Relaxed structures from a DFT study of Si2Cl6 adsorbed on bare rutile SnO2(110)

They can include metastable forms and reference structures, such as a clean host or a free molecule. Learned potentials proposed many of the starting structures, and made any amorphous part.

A slab (Cl6O96Si2Sn48), relaxed in r2SCAN+rVV10 with the first 72 atoms held:
152
Lattice="11.7086 0 0 4.0184 10.9974 0 0 0 34" pbc="T T F"
O 7.163 0.916 5
O 9.784 2.749 5
O 12.405 4.582 5
O 3.318 6.415 5
O 5.939 8.248 5
O 8.56 10.081 5
Sn 5.852 0 6.164
Sn 8.473 1.833 6.164
Sn 11.095 3.666 6.164
Sn 13.716 5.498 6.164
Sn 4.628 7.331 6.164
Sn 7.25 9.164 6.164
O 9.682 0.104 6.285
O 4.644 1.728 6.286
O 12.303 1.937 6.285
O 7.265 3.561 6.286
O 3.216 3.77 6.285
O 9.886 5.394 6.286
O 5.837 5.603 6.285
O 12.507 7.226 6.286
O 8.458 7.436 6.285
O 3.42 9.059 6.286
O 11.079 9.269 6.285
O 6.041 10.892 6.286
Sn 11.706 0 6.57
Sn 2.619 1.833 6.57
Sn 5.24 3.666 6.57
Sn 7.861 5.498 6.57
Sn 10.482 7.331 6.57
Sn 13.104 9.164 6.57
O 7.163 0.916 7.616
O 9.784 2.749 7.616
O 12.405 4.582 7.616
O 3.318 6.415 7.616
O 5.939 8.248 7.616
O 8.56 10.08 7.616
O 11.706 0 8.556
O 2.619 1.833 8.556
O 5.24 3.666 8.556
O 7.861 5.499 8.556
O 10.482 7.332 8.556
O 13.103 9.165 8.556
Sn 7.163 0.916 9.634
Sn 9.784 2.749 9.634
Sn 12.405 4.582 9.634
Sn 3.317 6.415 9.634
Sn 5.939 8.248 9.634
Sn 8.56 10.081 9.634
O 9.226 0.756 9.745
O 5.099 1.077 9.744
O 11.848 2.589 9.745
O 7.72 2.91 9.744
O 2.76 4.421 9.745
O 10.341 4.743 9.744
O 5.381 6.254 9.745
O 12.962 6.576 9.744
O 8.002 8.087 9.745
O 3.875 8.409 9.744
O 10.623 9.92 9.745
O 6.496 10.242 9.744
Sn 1.308 0.916 9.898
Sn 3.929 2.749 9.898
Sn 6.551 4.582 9.898
Sn 9.172 6.415 9.898
Sn 11.793 8.248 9.898
Sn 14.414 10.081 9.898
O 11.706 0 11.166
O 2.619 1.833 11.166
O 5.24 3.666 11.166
O 7.861 5.498 11.166
O 10.482 7.331 11.166
O 13.104 9.164 11.166
O 7.167 0.921 11.724
O 9.778 2.747 11.724
O 12.399 4.58 11.716
O 3.317 6.417 11.716
O 5.937 8.249 11.716
O 8.563 10.085 11.716
Sn 5.856 0.004 12.99
Sn 8.472 1.835 13.01
Sn 11.089 3.663 12.99
Sn 13.713 5.499 12.977
Sn 4.627 7.333 12.984
Sn 7.249 9.167 12.977
O 9.643 0.16 13.148
O 4.682 1.675 13.143
O 12.264 1.994 13.142
O 7.301 3.509 13.15
O 3.174 3.828 13.136
O 9.923 5.34 13.143
O 5.795 5.662 13.138
O 12.546 7.172 13.137
O 8.418 7.495 13.136
O 3.458 9.004 13.139
O 11.039 9.325 13.142
O 6.079 10.838 13.137
Sn 11.706 0.001 13.248
Sn 2.618 1.834 13.249
Sn 5.238 3.668 13.248
Sn 7.86 5.501 13.248
Sn 10.482 7.332 13.249
Sn 13.102 9.165 13.248
O 7.157 0.911 14.342
O 9.79 2.753 14.342
O 12.409 4.59 14.319
O 3.316 6.417 14.325
O 5.938 8.25 14.325
O 8.551 10.08 14.318
O 2.619 1.833 15.268
O 5.222 3.683 15.266
O 7.852 5.521 15.266
O 10.482 7.331 15.268
O 13.11 9.15 15.267
O 4.027 10.987 15.267
Sn 7.16 0.917 16.341
Sn 9.784 2.753 16.341
Sn 12.407 4.59 16.298
Sn 3.318 6.418 16.307
Sn 5.936 8.249 16.307
Sn 8.552 10.081 16.297
O 7.751 2.866 16.529
O 9.19 0.809 16.569
O 5.122 1.018 16.582
O 11.823 2.654 16.569
O 2.721 4.482 16.605
O 10.389 4.701 16.584
O 5.341 6.313 16.608
O 13.003 6.527 16.606
O 7.959 8.145 16.604
O 3.912 8.355 16.611
O 10.571 9.965 16.567
O 6.528 10.187 16.606
Sn 1.306 0.924 16.714
Sn 3.928 2.75 16.714
Sn 6.552 4.58 16.702
Sn 9.172 6.417 16.714
Sn 11.787 8.253 16.714
Sn 14.411 10.086 16.7
O 11.689 0.019 17.884
O 2.617 1.836 17.889
O 5.249 3.659 17.883
O 7.864 5.488 17.883
O 10.48 7.335 17.889
O 13.091 9.188 17.883
Cl 7.022 0.924 19.182
Cl 9.806 2.884 19.192
Si 8.683 1.517 20.272
Cl 13.82 10.926 20.749
Cl 6.804 4.297 21.19
Si 7.789 2.753 22.035
Cl 6.527 1.559 23.083
Cl 9.299 3.401 23.225

A slab (Cl6O96Si2Sn48), relaxed in r2SCAN+rVV10 with the first 72 atoms held:
152
Lattice="11.7086 0 0 4.0184 10.9974 0 0 0 34" pbc="T T F"
O 7.163 0.916 5
O 9.784 2.749 5
O 12.405 4.582 5
O 3.318 6.415 5
O 5.939 8.248 5
O 8.56 10.081 5
Sn 5.852 0 6.164
Sn 8.473 1.833 6.164
Sn 11.095 3.666 6.164
Sn 13.716 5.498 6.164
Sn 4.628 7.331 6.164
Sn 7.25 9.164 6.164
O 9.682 0.104 6.285
O 4.644 1.728 6.286
O 12.303 1.937 6.285
O 7.265 3.561 6.286
O 3.216 3.77 6.285
O 9.886 5.394 6.286
O 5.837 5.603 6.285
O 12.507 7.226 6.286
O 8.458 7.436 6.285
O 3.42 9.059 6.286
O 11.079 9.269 6.285
O 6.041 10.892 6.286
Sn 11.706 0 6.57
Sn 2.619 1.833 6.57
Sn 5.24 3.666 6.57
Sn 7.861 5.498 6.57
Sn 10.482 7.331 6.57
Sn 13.104 9.164 6.57
O 7.163 0.916 7.616
O 9.784 2.749 7.616
O 12.405 4.582 7.616
O 3.318 6.415 7.616
O 5.939 8.248 7.616
O 8.56 10.08 7.616
O 11.706 0 8.556
O 2.619 1.833 8.556
O 5.24 3.666 8.556
O 7.861 5.499 8.556
O 10.482 7.332 8.556
O 13.103 9.165 8.556
Sn 7.163 0.916 9.634
Sn 9.784 2.749 9.634
Sn 12.405 4.582 9.634
Sn 3.317 6.415 9.634
Sn 5.939 8.248 9.634
Sn 8.56 10.081 9.634
O 9.226 0.756 9.745
O 5.099 1.077 9.744
O 11.848 2.589 9.745
O 7.72 2.91 9.744
O 2.76 4.421 9.745
O 10.341 4.743 9.744
O 5.381 6.254 9.745
O 12.962 6.576 9.744
O 8.002 8.087 9.745
O 3.875 8.409 9.744
O 10.623 9.92 9.745
O 6.496 10.242 9.744
Sn 1.308 0.916 9.898
Sn 3.929 2.749 9.898
Sn 6.551 4.582 9.898
Sn 9.172 6.415 9.898
Sn 11.793 8.248 9.898
Sn 14.414 10.081 9.898
O 11.706 0 11.166
O 2.619 1.833 11.166
O 5.24 3.666 11.166
O 7.861 5.498 11.166
O 10.482 7.331 11.166
O 13.104 9.164 11.166
O 7.17 0.917 11.725
O 9.78 2.743 11.725
O 12.401 4.575 11.716
O 3.32 6.415 11.716
O 5.94 8.247 11.718
O 8.564 10.082 11.719
Sn 5.856 0.003 12.991
Sn 8.474 1.832 13.013
Sn 11.089 3.661 12.993
Sn 13.715 5.497 12.975
Sn 4.63 7.331 12.985
Sn 7.252 9.165 12.982
O 4.682 1.673 13.138
O 7.302 3.506 13.145
O 3.176 3.826 13.142
O 9.924 5.339 13.138
O 5.796 5.66 13.142
O 12.546 7.169 13.129
O 8.418 7.493 13.14
O 3.461 9.002 13.135
O 11.039 9.323 13.141
O 6.082 10.836 13.133
O 9.647 0.158 13.154
O 12.265 1.99 13.151
Sn 7.862 5.498 13.249
Sn 10.483 7.33 13.245
Sn 13.103 9.162 13.241
Sn 4.02 10.994 13.247
Sn 2.621 1.831 13.251
Sn 5.24 3.665 13.251
O 7.149 0.914 14.343
O 9.784 2.757 14.347
O 12.411 4.59 14.313
O 3.316 6.419 14.325
O 5.937 8.252 14.328
O 8.55 10.086 14.329
O 2.634 1.815 15.273
O 5.231 3.667 15.27
O 7.854 5.509 15.266
O 10.483 7.33 15.262
O 13.111 9.138 15.254
O 4.046 10.964 15.267
Sn 7.164 0.911 16.34
Sn 12.411 4.586 16.291
Sn 3.32 6.415 16.307
Sn 5.941 8.242 16.31
Sn 8.551 10.084 16.31
Sn 9.787 2.747 16.351
O 9.194 0.797 16.518
O 11.829 2.649 16.539
O 5.132 1.014 16.624
O 7.75 2.851 16.565
O 2.725 4.477 16.596
O 10.393 4.7 16.566
O 5.342 6.307 16.6
O 13.006 6.52 16.6
O 7.964 8.144 16.595
O 3.919 8.354 16.62
O 10.575 9.964 16.582
O 6.523 10.182 16.637
Sn 1.301 0.923 16.716
Sn 3.929 2.746 16.723
Sn 6.552 4.573 16.711
Sn 9.173 6.411 16.708
Sn 11.785 8.241 16.703
Sn 14.407 10.076 16.677
O 11.636 0.062 17.88
O 2.607 1.839 17.894
O 5.243 3.662 17.889
O 7.864 5.492 17.878
O 10.48 7.328 17.882
O 13.102 9.162 17.859
Cl 9.854 3.026 19.133
Cl 7.553 0.584 19.368
Si 9.124 1.494 20.344
Cl 14.917 9.228 20.403
Cl 0.929 1.108 20.725
Si 10.913 0.122 21.098
Cl 8.323 2.465 21.93
Cl 10.628 0.03 23.115

A slab (Cl6O96Si2Sn48), relaxed in r2SCAN+rVV10 with the first 72 atoms held:
152
Lattice="11.7086 0 0 4.0184 10.9974 0 0 0 34" pbc="T T F"
O 7.163 0.916 5
O 9.784 2.749 5
O 12.405 4.582 5
O 3.318 6.415 5
O 5.939 8.248 5
O 8.56 10.081 5
Sn 5.852 0 6.164
Sn 8.473 1.833 6.164
Sn 11.095 3.666 6.164
Sn 13.716 5.498 6.164
Sn 4.628 7.331 6.164
Sn 7.25 9.164 6.164
O 9.682 0.104 6.285
O 4.644 1.728 6.286
O 12.303 1.937 6.285
O 7.265 3.561 6.286
O 3.216 3.77 6.285
O 9.886 5.394 6.286
O 5.837 5.603 6.285
O 12.507 7.226 6.286
O 8.458 7.436 6.285
O 3.42 9.059 6.286
O 11.079 9.269 6.285
O 6.041 10.892 6.286
Sn 11.706 0 6.57
Sn 2.619 1.833 6.57
Sn 5.24 3.666 6.57
Sn 7.861 5.498 6.57
Sn 10.482 7.331 6.57
Sn 13.104 9.164 6.57
O 7.163 0.916 7.616
O 9.784 2.749 7.616
O 12.405 4.582 7.616
O 3.318 6.415 7.616
O 5.939 8.248 7.616
O 8.56 10.08 7.616
O 11.706 0 8.556
O 2.619 1.833 8.556
O 5.24 3.666 8.556
O 7.861 5.499 8.556
O 10.482 7.332 8.556
O 13.103 9.165 8.556
Sn 7.163 0.916 9.634
Sn 9.784 2.749 9.634
Sn 12.405 4.582 9.634
Sn 3.317 6.415 9.634
Sn 5.939 8.248 9.634
Sn 8.56 10.081 9.634
O 9.226 0.756 9.745
O 5.099 1.077 9.744
O 11.848 2.589 9.745
O 7.72 2.91 9.744
O 2.76 4.421 9.745
O 10.341 4.743 9.744
O 5.381 6.254 9.745
O 12.962 6.576 9.744
O 8.002 8.087 9.745
O 3.875 8.409 9.744
O 10.623 9.92 9.745
O 6.496 10.242 9.744
Sn 1.308 0.916 9.898
Sn 3.929 2.749 9.898
Sn 6.551 4.582 9.898
Sn 9.172 6.415 9.898
Sn 11.793 8.248 9.898
Sn 14.414 10.081 9.898
O 11.706 0 11.166
O 2.619 1.833 11.166
O 5.24 3.666 11.166
O 7.861 5.498 11.166
O 10.482 7.331 11.166
O 13.104 9.164 11.166
O 7.157 0.913 11.724
O 9.779 2.746 11.716
O 12.405 4.583 11.716
O 3.316 6.415 11.716
O 5.943 8.252 11.716
O 8.565 10.085 11.724
Sn 5.851 0 13.01
Sn 8.469 1.829 12.991
Sn 11.093 3.665 12.977
Sn 13.715 5.499 12.984
Sn 4.629 7.332 12.977
Sn 7.254 9.167 12.991
O 9.644 0.159 13.142
O 4.681 1.675 13.149
O 12.262 1.994 13.137
O 7.303 3.505 13.143
O 3.175 3.828 13.139
O 9.925 5.337 13.137
O 5.797 5.661 13.137
O 12.547 7.17 13.139
O 8.419 7.49 13.142
O 3.459 9.003 13.137
O 11.041 9.323 13.148
O 6.08 10.838 13.142
Sn 11.707 -0.001 13.249
Sn 2.618 1.834 13.249
Sn 5.24 3.667 13.249
Sn 7.861 5.498 13.249
Sn 10.482 7.331 13.248
Sn 13.104 9.164 13.248
O 7.17 0.918 14.343
O 9.789 2.755 14.319
O 12.404 4.582 14.325
O 3.317 6.416 14.325
O 5.931 8.245 14.319
O 8.556 10.074 14.343
O 2.602 1.848 15.267
O 5.232 3.687 15.267
O 7.862 5.496 15.268
O 10.49 7.316 15.266
O 13.115 9.152 15.267
O 4.018 10.995 15.268
Sn 7.165 0.917 16.342
Sn 9.788 2.754 16.297
Sn 12.406 4.582 16.307
Sn 3.317 6.414 16.307
Sn 5.932 8.246 16.297
Sn 8.558 10.079 16.342
O 5.131 1.03 16.529
O 9.204 0.818 16.568
O 11.811 2.647 16.605
O 7.77 2.866 16.583
O 2.721 4.477 16.608
O 10.384 4.691 16.605
O 5.339 6.309 16.605
O 13.001 6.52 16.61
O 7.952 8.13 16.568
O 3.909 8.351 16.605
O 10.588 9.97 16.571
O 6.52 10.18 16.584
Sn 1.308 0.914 16.714
Sn 3.933 2.744 16.703
Sn 6.552 4.582 16.714
Sn 9.168 6.417 16.714
Sn 11.791 8.251 16.7
Sn 14.413 10.086 16.714
O 11.706 0.001 17.889
O 2.63 1.823 17.884
O 5.245 3.652 17.883
O 7.861 5.499 17.889
O 10.472 7.351 17.883
O 13.088 9.181 17.883
Cl 7.19 1.052 19.189
Cl 8.425 10.098 19.189
Si 10.102 10.668 20.267
Cl 11.221 9.071 20.71
Cl 4.163 2.397 21.275
Si 5.234 0.882 22.067
Cl 6.785 1.575 23.175
Cl 8.082 10.653 23.183

A slab (Cl6O96Si2Sn48), relaxed in r2SCAN+rVV10 with the first 72 atoms held:
152
Lattice="11.7086 0 0 4.0184 10.9974 0 0 0 34" pbc="T T F"
O 7.163 0.916 5
O 9.784 2.749 5
O 12.405 4.582 5
O 3.318 6.415 5
O 5.939 8.248 5
O 8.56 10.081 5
Sn 5.852 0 6.164
Sn 8.473 1.833 6.164
Sn 11.095 3.666 6.164
Sn 13.716 5.498 6.164
Sn 4.628 7.331 6.164
Sn 7.25 9.164 6.164
O 9.682 0.104 6.285
O 4.644 1.728 6.286
O 12.303 1.937 6.285
O 7.265 3.561 6.286
O 3.216 3.77 6.285
O 9.886 5.394 6.286
O 5.837 5.603 6.285
O 12.507 7.226 6.286
O 8.458 7.436 6.285
O 3.42 9.059 6.286
O 11.079 9.269 6.285
O 6.041 10.892 6.286
Sn 11.706 0 6.57
Sn 2.619 1.833 6.57
Sn 5.24 3.666 6.57
Sn 7.861 5.498 6.57
Sn 10.482 7.331 6.57
Sn 13.104 9.164 6.57
O 7.163 0.916 7.616
O 9.784 2.749 7.616
O 12.405 4.582 7.616
O 3.318 6.415 7.616
O 5.939 8.248 7.616
O 8.56 10.08 7.616
O 11.706 0 8.556
O 2.619 1.833 8.556
O 5.24 3.666 8.556
O 7.861 5.499 8.556
O 10.482 7.332 8.556
O 13.103 9.165 8.556
Sn 7.163 0.916 9.634
Sn 9.784 2.749 9.634
Sn 12.405 4.582 9.634
Sn 3.317 6.415 9.634
Sn 5.939 8.248 9.634
Sn 8.56 10.081 9.634
O 9.226 0.756 9.745
O 5.099 1.077 9.744
O 11.848 2.589 9.745
O 7.72 2.91 9.744
O 2.76 4.421 9.745
O 10.341 4.743 9.744
O 5.381 6.254 9.745
O 12.962 6.576 9.744
O 8.002 8.087 9.745
O 3.875 8.409 9.744
O 10.623 9.92 9.745
O 6.496 10.242 9.744
Sn 1.308 0.916 9.898
Sn 3.929 2.749 9.898
Sn 6.551 4.582 9.898
Sn 9.172 6.415 9.898
Sn 11.793 8.248 9.898
Sn 14.414 10.081 9.898
O 11.706 0 11.166
O 2.619 1.833 11.166
O 5.24 3.666 11.166
O 7.861 5.498 11.166
O 10.482 7.331 11.166
O 13.104 9.164 11.166
O 7.169 0.92 11.717
O 9.789 2.752 11.727
O 12.4 4.578 11.727
O 3.311 6.411 11.717
O 5.94 8.248 11.716
O 8.559 10.08 11.716
Sn 5.854 0 12.976
Sn 8.48 1.837 12.995
Sn 11.095 3.665 13.012
Sn 13.71 5.493 12.995
Sn 4.627 7.33 12.976
Sn 7.25 9.164 12.984
O 9.644 0.159 13.145
O 4.684 1.671 13.136
O 12.265 1.99 13.148
O 7.305 3.506 13.141
O 3.176 3.825 13.142
O 9.924 5.34 13.147
O 5.797 5.66 13.138
O 12.546 7.171 13.144
O 8.419 7.493 13.139
O 3.459 9.004 13.138
O 11.04 9.324 13.139
O 6.08 10.834 13.138
Sn 11.707 -0.001 13.249
Sn 2.62 1.831 13.247
Sn 5.241 3.665 13.244
Sn 7.861 5.499 13.247
Sn 10.483 7.331 13.249
Sn 13.104 9.164 13.25
O 7.16 0.908 14.318
O 3.321 6.423 14.317
O 5.938 8.248 14.324
O 8.561 10.081 14.324
O 9.784 2.747 14.352
O 12.405 4.584 14.352
O 2.627 1.818 15.263
O 5.242 3.664 15.26
O 7.857 5.51 15.264
O 10.479 7.34 15.269
O 13.105 9.162 15.27
O 4.022 10.985 15.269
Sn 7.16 0.911 16.296
Sn 3.323 6.418 16.296
Sn 5.94 8.248 16.305
Sn 8.561 10.078 16.305
Sn 9.779 2.753 16.354
Sn 12.413 4.575 16.353
O 7.74 2.851 16.544
O 2.744 4.477 16.539
O 9.179 0.803 16.585
O 5.137 1.018 16.598
O 11.81 2.637 16.595
O 10.383 4.692 16.598
O 5.346 6.311 16.596
O 13.012 6.525 16.588
O 7.964 8.142 16.605
O 3.917 8.354 16.603
O 10.584 9.972 16.602
O 6.537 10.184 16.606
Sn 1.307 0.916 16.705
Sn 3.934 2.75 16.701
Sn 6.549 4.578 16.702
Sn 9.175 6.412 16.706
Sn 11.797 8.245 16.718
Sn 14.413 10.081 16.717
O 11.708 0.003 17.886
O 2.62 1.84 17.873
O 5.24 3.665 17.88
O 7.862 5.489 17.874
O 10.483 7.326 17.886
O 13.105 9.164 17.89
Cl 9.356 2.462 19.276
Cl 12.87 4.846 19.279
Cl 9.284 5.555 20.649
Cl 1.236 1.758 20.665
Si 12.273 3.637 20.859
Si 9.951 3.675 20.855
Cl 9.224 2.797 22.531
Cl 12.995 4.521 22.534

A slab (Cl6O96Si2Sn48), relaxed in r2SCAN+rVV10 with the first 72 atoms held:
152
Lattice="11.7086 0 0 4.0184 10.9974 0 0 0 34" pbc="T T F"
O 7.163 0.916 5
O 9.784 2.749 5
O 12.405 4.582 5
O 3.318 6.415 5
O 5.939 8.248 5
O 8.56 10.081 5
Sn 5.852 0 6.164
Sn 8.473 1.833 6.164
Sn 11.095 3.666 6.164
Sn 13.716 5.498 6.164
Sn 4.628 7.331 6.164
Sn 7.25 9.164 6.164
O 9.682 0.104 6.285
O 4.644 1.728 6.286
O 12.303 1.937 6.285
O 7.265 3.561 6.286
O 3.216 3.77 6.285
O 9.886 5.394 6.286
O 5.837 5.603 6.285
O 12.507 7.226 6.286
O 8.458 7.436 6.285
O 3.42 9.059 6.286
O 11.079 9.269 6.285
O 6.041 10.892 6.286
Sn 11.706 0 6.57
Sn 2.619 1.833 6.57
Sn 5.24 3.666 6.57
Sn 7.861 5.498 6.57
Sn 10.482 7.331 6.57
Sn 13.104 9.164 6.57
O 7.163 0.916 7.616
O 9.784 2.749 7.616
O 12.405 4.582 7.616
O 3.318 6.415 7.616
O 5.939 8.248 7.616
O 8.56 10.08 7.616
O 11.706 0 8.556
O 2.619 1.833 8.556
O 5.24 3.666 8.556
O 7.861 5.499 8.556
O 10.482 7.332 8.556
O 13.103 9.165 8.556
Sn 7.163 0.916 9.634
Sn 9.784 2.749 9.634
Sn 12.405 4.582 9.634
Sn 3.317 6.415 9.634
Sn 5.939 8.248 9.634
Sn 8.56 10.081 9.634
O 9.226 0.756 9.745
O 5.099 1.077 9.744
O 11.848 2.589 9.745
O 7.72 2.91 9.744
O 2.76 4.421 9.745
O 10.341 4.743 9.744
O 5.381 6.254 9.745
O 12.962 6.576 9.744
O 8.002 8.087 9.745
O 3.875 8.409 9.744
O 10.623 9.92 9.745
O 6.496 10.242 9.744
Sn 1.308 0.916 9.898
Sn 3.929 2.749 9.898
Sn 6.551 4.582 9.898
Sn 9.172 6.415 9.898
Sn 11.793 8.248 9.898
Sn 14.414 10.081 9.898
O 11.706 0 11.166
O 2.619 1.833 11.166
O 5.24 3.666 11.166
O 7.861 5.498 11.166
O 10.482 7.331 11.166
O 13.104 9.164 11.166
O 7.17 0.891 11.737
O 9.778 2.754 11.731
O 12.388 4.612 11.732
O 3.296 6.442 11.732
O 5.941 8.252 11.735
O 8.578 10.063 11.74
Sn 5.849 0.002 13.016
Sn 8.469 1.831 13.001
Sn 11.093 3.667 12.996
Sn 13.715 5.501 13
Sn 4.628 7.335 12.998
Sn 7.251 9.168 13.009
O 12.27 2.003 13.143
O 5.785 5.657 13.141
Sn 0.012 0.013 13.223
O 9.649 0.157 13.186
O 4.681 1.672 13.172
O 7.293 3.497 13.156
O 3.173 3.83 13.154
O 9.917 5.345 13.206
Sn 7.842 5.489 13.216
O 12.536 7.185 13.249
Sn 10.471 7.328 13.239
O 8.421 7.485 13.197
O 3.456 9.013 13.196
Sn 13.113 9.174 13.23
O 11.049 9.312 13.245
O 6.09 10.844 13.159
Sn 2.621 1.84 13.252
Sn 5.232 3.665 13.251
O 9.79 2.74 14.348
O 7.177 0.896 14.366
O 12.402 4.591 14.352
O 3.311 6.425 14.354
O 5.934 8.25 14.36
O 8.574 10.062 14.371
O 0.052 0.053 15.248
O 7.773 5.466 15.237
O 2.61 1.86 15.289
O 5.208 3.678 15.287
O 13.151 9.21 15.339
O 10.435 7.318 15.367
Sn 9.783 2.746 16.335
Sn 12.4 4.582 16.337
Sn 3.326 6.412 16.339
Sn 5.932 8.258 16.35
Sn 7.157 0.934 16.358
Sn 8.559 10.082 16.365
O 5.141 1.012 16.581
O 7.76 2.865 16.6
O 10.358 4.719 16.588
Sn 9.034 6.323 16.592
O 12.974 6.585 16.65
O 7.99 8.12 16.638
Sn 11.816 8.269 16.551
O 6.539 10.185 16.644
Sn 14.523 10.166 16.614
O 9.193 0.781 16.652
Sn 1.35 0.95 16.746
O 11.799 2.652 16.666
Sn 3.919 2.751 16.734
O 2.701 4.5 16.66
Sn 6.492 4.554 16.739
O 5.339 6.324 16.654
O 3.873 8.377 16.655
O 10.629 9.935 16.697
O 0.028 0 17.89
O 2.647 1.831 17.936
O 5.216 3.646 17.929
O 7.835 5.465 17.887
O 13.113 9.229 18.009
Cl 10.507 7.235 18.457
Cl 7.005 1.395 19.355
Cl 8.614 10.132 19.499
Si 13.031 9.216 19.635
O 11.499 9.536 20.088
Cl 13.537 7.374 20.308
Si 10.409 10.688 20.297
Cl 14.217 10.595 20.492
Cl 6.12 0.08 22.248
